ScZn2SbS6 (R3)

This crystal was modelled from ScZn2SbO6 (R3; itself a constructed crystal) by replacing O by S.

Structure relaxed by r2SCAN in our DFT code. Also run on that structure: the hybrid HSE06 (VASP). Relaxed separately: PBEsol (our DFT code).

Computing times, on virtual CPUs of a shared AMD EPYC server
Method | k-points | One run
r2SCAN (our DFT code) | 6×6×6 | 71 s on 1 CPU
PBEsol (our DFT code) | 6×6×6 | 44 s on 1 CPU
r2SCAN+rVV10 (our DFT code) | 6×6×6 | 53 s on 1 CPU
SCAN+rVV10 (VASP) | 6×6×6 | not given
HSE06 (VASP) | 3×3×3 | not given
HSE12 (VASP) | 3×3×3 | not given
One run is the wall time to compute the 10-atom cell from scratch, at fixed geometry with those k-points, plus any analysis of its bands, orbitals and charges, which differs between methods.

Spin-orbit coupling is left out of the properties listed below, though the crystal holds Sb. The formation energy's elemental references include the S8 molecule.

Property | Method and value
Band gap (eV) | r2SCAN gives 0.83, HSE06 gives 1.36, PBEsol gives 0.43
Formation energy (eV/atom) | r2SCAN gives −0.835, PBEsol gives −0.706
Volume per atom (Å³) | r2SCAN gives 20.03, PBEsol gives 19.58
Bulk modulus (GPa) | PBEsol gives 83
Harmonic-mean electron mass (m_e) | PBEsol gives 0.499
Harmonic-mean hole mass (m_e) | r2SCAN gives 0.84, PBEsol gives 0.79

In r2SCAN the gap is indirect; the valence edge is mainly S p; the conduction edge is mainly S p and Sb s.

At 0 K, r2SCAN finds no imaginary vibration at the zone centre.

data_ScZn2SbS6
_symmetry_space_group_name_H-M 'R3'
_symmetry_Int_Tables_number 146
_cell_length_a 6.354
_cell_length_b 6.354
_cell_length_c 17.189
_cell_angle_alpha 90
_cell_angle_beta 90
_cell_angle_gamma 120
loop_
_atom_site_label
_atom_site_fract_x
_atom_site_fract_y
_atom_site_fract_z
S1 0.0004 0.3099 0.1156
S2 0.022 0.6551 0.2826
Sc1 0 0 0.2157
Zn1 0 0 0.0123
Zn2 0 0 0.5083
Sb1 0 0 0.711

Sc has 6 S at 2.54 to 2.61 Å; Zn has 6 S at 2.42 to 2.68 Å; Sb has 6 S at 2.52 to 2.54 Å.